Relaxed structures: R-3 ZnPdF6(01-12) on P63/mmc WS2(0001)

2 cells of ZnPdF6(01-12) on 6 of WS2(0001), with [01-1-1] along [1-100]; the film is strained by +2.6% and −2.3% in the plane and +0.2% along its normal. The learned potential PET-MAD placed the film on the substrate, for up to three pairs of terminations. DFT then relaxed up to 6 Å on each side of the interface, with the rest of the substrate held and the rest of the film rigid, and the same atoms of each slab alone.

The interface (72 F, 12 Pd, 48 S, 24 W and 12 Zn atoms), relaxed in r2SCAN+rVV10:
168
Lattice="0 5.4861 0 -9.5022 0 0 0 0 60.48" pbc="T T F"
S -7.917 0.913 7.539
S -4.75 0.913 7.539
S -1.582 0.913 7.539
S -9.501 3.656 7.539
S -6.334 3.656 7.539
S -3.166 3.656 7.539
W -6.335 1.827 9.101
W -3.168 1.827 9.101
W -0.001 1.827 9.101
W -7.919 4.57 9.101
W -4.752 4.57 9.101
W -1.584 4.57 9.101
S -7.918 0.914 10.663
S -4.751 0.914 10.663
S -1.584 0.914 10.663
S -6.335 3.657 10.663
S -3.167 3.657 10.663
S 0 3.657 10.663
S -6.335 1.829 13.716
S -3.167 1.829 13.716
S 0 1.829 13.716
S -7.918 4.572 13.716
S -4.751 4.572 13.716
S -1.584 4.572 13.716
W -7.918 0.914 15.278
W -4.751 0.914 15.278
W -1.584 0.914 15.278
W -6.335 3.657 15.278
W -3.167 3.657 15.278
W 0 3.657 15.278
S -6.335 1.829 16.84
S -3.167 1.829 16.84
S 0 1.829 16.84
S -7.918 4.572 16.84
S -4.751 4.572 16.84
S -1.584 4.572 16.84
S -7.918 0.914 19.926
S -4.751 0.914 19.926
S -1.584 0.914 19.926
S -6.335 3.657 19.926
S -3.167 3.657 19.926
S 0 3.657 19.926
W -6.335 1.829 21.487
W -3.167 1.829 21.487
W 0 1.829 21.487
W -7.918 4.572 21.487
W -4.751 4.572 21.487
W -1.584 4.572 21.487
S -7.918 0.914 23.049
S -4.751 0.914 23.049
S -1.584 0.914 23.049
S -6.335 3.657 23.049
S -3.167 3.657 23.049
S 0 3.657 23.049
S -9.495 0.001 26.09
S -7.913 2.745 26.083
S -4.742 2.739 26.079
S -1.576 2.748 26.086
S -6.327 5.473 26.085
S -3.159 5.478 26.089
W -9.495 1.834 27.64
W -6.327 1.818 27.629
W -3.159 1.824 27.635
W -7.911 4.571 27.647
W -4.744 4.564 27.646
W -1.575 4.572 27.649
S -9.494 0.017 29.201
S -3.16 0.001 29.208
S -7.9 2.735 29.2
S -4.75 2.721 29.186
S -1.581 2.742 29.209
S -6.326 5.483 29.21
F -9.173 3.908 31.42
F -4.391 4.172 31.473
F -6.015 2.174 32.488
F -1.909 4.86 32.544
F -1.257 2.103 32.557
F -6.665 4.899 32.584
Pd -0.399 3.771 33.141
Pd -5.144 3.812 33.151
Zn -7.418 1.049 33.342
Zn -2.684 1.001 33.346
F -3.619 2.707 33.629
F -9.06 5.461 33.636
F -8.375 2.706 33.691
F -4.313 5.471 33.751
F -5.88 3.474 34.931
F -1.127 3.559 34.944
F -6.644 0.769 35.104
F -1.888 0.793 35.108
F -8.986 1.557 36.225
F -4.232 1.56 36.225
F -8.248 4.375 36.249
F -3.499 4.374 36.253
Pd -7.464 0.548 36.823
Pd -2.712 0.55 36.823
Zn -5.106 3.295 36.774
Zn -0.354 3.296 36.773
F -6.7 2.224 37.355
F -1.948 2.224 37.355
F -5.93 5.037 37.379
F -1.179 5.037 37.379
F -8.221 0.305 38.561
F -3.47 0.305 38.561
F -9.093 3.054 38.646
F -4.342 3.054 38.646
F -5.87 1.143 39.846
F -1.119 1.143 39.846
F -6.632 3.82 39.824
F -1.881 3.82 39.824
Zn -7.471 0.076 40.401
Zn -2.72 0.076 40.401
Pd -5.096 2.818 40.398
Pd -0.345 2.818 40.398
F -9.075 4.495 40.945
F -4.324 4.495 40.945
F -8.306 1.822 40.97
F -3.555 1.822 40.97
F -5.846 2.576 42.152
F -1.095 2.576 42.152
F -6.717 5.325 42.236
F -1.966 5.325 42.236
F -9.008 0.604 43.415
F -4.257 0.604 43.415
F -8.246 3.414 43.437
F -3.495 3.414 43.437
Zn -5.096 2.346 43.991
Zn -0.345 2.346 43.991
Pd -7.472 5.089 43.989
Pd -2.721 5.089 43.989
F -6.7 1.279 44.536
F -1.948 1.279 44.536
F -5.93 4.092 44.56
F -1.179 4.092 44.56
F -8.221 4.846 45.742
F -3.47 4.846 45.742
F -9.093 2.109 45.827
F -4.342 2.109 45.827
F -5.87 0.198 47.027
F -1.119 0.198 47.027
F -6.632 2.874 47.005
F -1.881 2.874 47.005
Pd -5.102 1.871 47.569
Pd -0.351 1.871 47.569
Zn -7.457 4.613 47.617
Zn -2.706 4.613 47.617
F -9.069 3.536 48.139
F -4.318 3.536 48.139
F -8.331 0.858 48.174
F -3.58 0.858 48.174
F -5.921 1.64 49.292
F -1.17 1.64 49.292
F -6.714 4.388 49.46
F -1.963 4.388 49.46
F -8.284 2.486 50.732
F -3.533 2.486 50.732
F -8.975 5.229 50.738
F -4.224 5.229 50.738
Zn -5.173 1.438 51.084
Zn -0.422 1.438 51.084
Pd -7.465 4.156 51.271
Pd -2.714 4.156 51.271
F -6.621 0.326 51.834
F -1.869 0.326 51.834
F -5.954 3.084 51.823
F -1.202 3.084 51.823
F -8.185 3.961 52.974
F -3.434 3.961 52.974

The strained slab of R-3 ZnPdF6(01-12) alone (72 F, 12 Pd and 12 Zn atoms), relaxed in r2SCAN+rVV10:
96
Lattice="0 5.4861 0 -9.5022 0 0 0 0 35.84" pbc="T T F"
F -9.138 3.957 7.144
F -4.385 3.957 7.144
F -5.938 2.096 8.286
F -1.187 2.097 8.287
F -6.611 4.809 8.315
F -1.862 4.808 8.315
Pd -5.093 3.745 8.851
Pd -0.343 3.746 8.851
Zn -7.383 0.982 9.041
Zn -2.632 0.982 9.041
F -8.326 2.679 9.37
F -3.573 2.68 9.371
F -9.02 5.411 9.383
F -4.268 5.411 9.382
F -5.822 3.504 10.663
F -1.072 3.504 10.664
F -6.629 0.77 10.827
F -1.877 0.77 10.827
F -8.964 1.544 11.954
F -4.213 1.544 11.955
F -8.221 4.364 11.981
F -3.47 4.364 11.981
Pd -7.44 0.539 12.549
Pd -2.689 0.539 12.549
Zn -5.082 3.286 12.499
Zn -0.331 3.286 12.499
F -6.676 2.215 13.082
F -1.925 2.215 13.082
F -5.907 5.028 13.107
F -1.156 5.028 13.107
F -8.198 0.296 14.289
F -3.447 0.296 14.289
F -9.069 3.045 14.373
F -4.318 3.045 14.373
F -5.847 1.134 15.574
F -1.096 1.134 15.574
F -6.609 3.81 15.552
F -1.858 3.81 15.552
Zn -7.448 0.066 16.128
Zn -2.697 0.066 16.128
Pd -5.073 2.809 16.126
Pd -0.322 2.809 16.126
F -8.282 1.812 16.697
F -3.531 1.812 16.697
F -9.052 4.485 16.673
F -4.301 4.485 16.673
F -5.822 2.567 17.879
F -1.071 2.567 17.879
F -6.694 5.316 17.963
F -1.942 5.316 17.963
F -8.984 0.595 19.142
F -4.233 0.595 19.142
F -8.222 3.405 19.164
F -3.471 3.405 19.164
Zn -5.072 2.337 19.718
Zn -0.321 2.337 19.718
Pd -7.449 5.079 19.716
Pd -2.697 5.079 19.716
F -6.676 1.27 20.263
F -1.925 1.27 20.263
F -5.907 4.083 20.288
F -1.156 4.083 20.288
F -8.198 4.837 21.47
F -3.447 4.837 21.47
F -9.069 2.1 21.554
F -4.318 2.1 21.554
F -6.609 2.865 22.733
F -1.858 2.865 22.733
F -5.847 0.189 22.755
F -1.096 0.189 22.755
Pd -5.078 1.861 23.296
Pd -0.327 1.861 23.296
Zn -7.433 4.603 23.344
Zn -2.682 4.603 23.344
F -8.307 0.848 23.901
F -3.556 0.848 23.901
F -9.046 3.527 23.867
F -4.295 3.527 23.867
F -5.897 1.631 25.02
F -1.146 1.631 25.02
F -6.69 4.378 25.188
F -1.939 4.378 25.188
F -8.261 2.477 26.46
F -3.509 2.477 26.46
F -8.952 5.22 26.465
F -4.201 5.22 26.465
Zn -5.149 1.428 26.812
Zn -0.398 1.428 26.812
Pd -7.441 4.147 26.999
Pd -2.69 4.147 26.999
F -6.597 0.316 27.561
F -1.846 0.316 27.561
F -5.93 3.075 27.55
F -1.179 3.075 27.55
F -8.162 3.951 28.701
F -3.41 3.951 28.701
